Relaxed structures: Fm-3m Al(100) on P-421c Pd4S(110)

10 cells of Al(100) on 2 of Pd4S(110), with [011] along [001]; the film is strained by +3.3% and −0.5% in the plane and −1.4% along its normal. The learned potential PET-MAD placed the film on the substrate, for up to three pairs of terminations. DFT then relaxed up to 6 Å on each side of the interface, with the rest of the substrate held and the rest of the film rigid, and the same atoms of each slab alone.

The interface (Al60Pd64S16), relaxed in r2SCAN+rVV10:
140
Lattice="5.5993 0 0 0 14.5257 0 0 0 38.4" pbc="T T F"
Pd 1.875 1.464 6.871
Pd 4.67 2.163 6.871
Pd 1.875 8.727 6.871
Pd 4.67 9.425 6.871
S 0.028 0.013 7.191
S 2.823 3.621 7.194
S 0.028 7.275 7.191
S 2.823 10.884 7.194
Pd 4.616 5.175 7.482
Pd 1.818 5.726 7.487
Pd 4.616 12.438 7.482
Pd 1.818 12.988 7.487
Pd 3.698 0.371 8.694
Pd 0.9 3.263 8.687
Pd 3.698 7.634 8.694
Pd 0.9 10.526 8.687
Pd 0.899 0.399 9.318
Pd 3.705 3.235 9.316
Pd 0.899 7.662 9.318
Pd 3.705 10.498 9.316
Pd 1.94 5.16 10.364
Pd 4.741 5.733 10.364
Pd 1.94 12.422 10.364
Pd 4.741 12.995 10.364
S 2.792 0.013 10.81
S 5.597 3.621 10.806
S 2.792 7.275 10.81
S 5.597 10.884 10.806
Pd 4.706 1.502 11.24
Pd 1.909 2.132 11.24
Pd 4.706 8.764 11.24
Pd 1.909 9.395 11.24
Pd 3.682 4.069 12.311
Pd 0.882 6.826 12.311
Pd 3.682 11.332 12.311
Pd 0.882 14.088 12.311
Pd 0.882 4.069 12.925
Pd 3.682 6.826 12.925
Pd 0.882 11.332 12.925
Pd 3.682 14.088 12.925
Pd 1.918 1.508 13.997
Pd 4.717 2.123 13.997
Pd 1.918 8.771 13.997
Pd 4.717 9.386 13.997
S 0 0 14.434
S 2.8 3.631 14.434
S 0 7.263 14.434
S 2.8 10.894 14.434
Pd 4.717 5.14 14.871
Pd 1.918 5.754 14.871
Pd 4.717 12.403 14.871
Pd 1.918 13.017 14.871
Pd 3.724 0.462 15.93
Pd 0.899 3.147 15.921
Pd 3.679 7.687 15.861
Pd 0.892 10.465 15.873
Pd 0.805 7.648 16.538
Pd 3.642 10.467 16.536
Pd 3.599 3.166 16.648
Pd 0.841 0.438 16.679
Pd 1.74 5.128 17.721
Pd 4.589 12.97 17.702
S 2.767 7.184 17.847
S 2.732 0.006 17.92
S 5.482 3.517 17.912
Pd 4.586 5.708 17.87
S 5.586 10.89 17.895
Pd 1.821 12.362 17.874
Pd 4.598 8.822 18.448
Pd 1.807 9.24 18.427
Pd 1.936 1.69 19.579
Pd 4.745 1.696 19.561
Pd 3.247 4.318 20.041
Pd 0.453 4.275 20.119
Pd 0.457 7.183 20.065
Pd 0.447 13.597 20.079
Pd 3.249 13.628 20.126
Pd 3.214 7.217 20.191
Pd 3.246 10.72 20.164
Pd 0.408 10.707 20.253
Al 1.827 8.948 21.389
Al 4.639 8.913 21.378
Al 4.656 5.837 21.637
Al 1.816 0.365 21.717
Al 4.655 0.356 21.719
Al 4.609 3.034 21.702
Al 1.862 3.052 21.721
Al 1.825 5.826 21.668
Al 1.85 12.101 21.684
Al 4.62 12.118 21.711
Al 0.433 7.504 23.524
Al 3.235 7.521 23.481
Al 0.431 10.383 23.483
Al 3.232 10.398 23.514
Al 0.433 1.708 23.712
Al 3.234 1.693 23.712
Al 0.429 4.575 23.684
Al 3.236 4.585 23.69
Al 0.434 13.347 23.712
Al 3.228 13.354 23.712
Al 1.827 8.957 25.549
Al 4.627 8.96 25.548
Al 1.824 6.091 25.609
Al 4.626 6.091 25.608
Al 1.828 11.825 25.606
Al 4.626 11.826 25.604
Al 1.827 0.248 25.665
Al 4.627 0.239 25.667
Al 1.827 3.162 25.657
Al 4.627 3.153 25.656
Al 0.426 1.698 27.616
Al 3.226 1.698 27.616
Al 0.426 4.603 27.616
Al 3.226 4.603 27.616
Al 0.426 7.508 27.616
Al 3.226 7.508 27.616
Al 0.426 10.414 27.616
Al 3.226 10.414 27.616
Al 0.426 13.319 27.616
Al 3.226 13.319 27.616
Al 1.823 0.245 29.605
Al 4.622 0.245 29.605
Al 1.823 3.15 29.605
Al 4.622 3.15 29.605
Al 1.823 6.056 29.605
Al 4.622 6.056 29.605
Al 1.823 8.961 29.605
Al 4.622 8.961 29.605
Al 1.823 11.866 29.605
Al 4.622 11.866 29.605
Al 0.422 1.695 31.613
Al 3.222 1.695 31.613
Al 0.422 4.6 31.613
Al 3.222 4.6 31.613
Al 0.422 7.505 31.613
Al 3.222 7.505 31.613
Al 0.422 10.41 31.613
Al 3.222 10.41 31.613
Al 0.422 13.315 31.613
Al 3.222 13.315 31.613

The strained slab of Fm-3m Al(100) alone (Al60), relaxed in r2SCAN+rVV10:
60
Lattice="5.5993 0 0 0 14.5257 0 0 0 23.04" pbc="T T F"
Al 1.796 0.245 6.523
Al 4.595 0.245 6.523
Al 1.796 3.15 6.523
Al 4.595 3.15 6.523
Al 1.796 6.055 6.523
Al 4.595 6.055 6.523
Al 1.796 8.961 6.523
Al 4.595 8.961 6.523
Al 1.796 11.866 6.523
Al 4.595 11.866 6.523
Al 0.396 1.7 8.531
Al 3.196 1.7 8.531
Al 0.396 4.605 8.531
Al 3.196 4.605 8.531
Al 0.396 7.511 8.531
Al 3.196 7.511 8.531
Al 0.396 10.416 8.531
Al 3.196 10.416 8.531
Al 0.396 13.321 8.531
Al 3.196 13.321 8.531
Al 1.798 0.248 10.519
Al 4.598 0.248 10.519
Al 1.798 3.153 10.519
Al 4.598 3.153 10.519
Al 1.798 6.058 10.519
Al 4.598 6.058 10.519
Al 1.798 8.963 10.519
Al 4.598 8.963 10.519
Al 1.798 11.868 10.519
Al 4.598 11.868 10.519
Al 0.399 1.7 12.52
Al 3.199 1.7 12.52
Al 0.399 4.606 12.52
Al 3.199 4.606 12.52
Al 0.399 7.511 12.52
Al 3.199 7.511 12.52
Al 0.399 10.416 12.52
Al 3.199 10.416 12.52
Al 0.399 13.321 12.52
Al 3.199 13.321 12.52
Al 1.795 0.247 14.509
Al 4.595 0.247 14.509
Al 1.795 3.153 14.509
Al 4.595 3.153 14.509
Al 1.795 6.058 14.509
Al 4.595 6.058 14.509
Al 1.795 8.963 14.509
Al 4.595 8.963 14.509
Al 1.795 11.868 14.509
Al 4.595 11.868 14.509
Al 0.395 1.697 16.517
Al 3.194 1.697 16.517
Al 0.395 4.602 16.517
Al 3.194 4.602 16.517
Al 0.395 7.507 16.517
Al 3.194 7.507 16.517
Al 0.395 10.412 16.517
Al 3.194 10.412 16.517
Al 0.395 13.318 16.517
Al 3.194 13.318 16.517
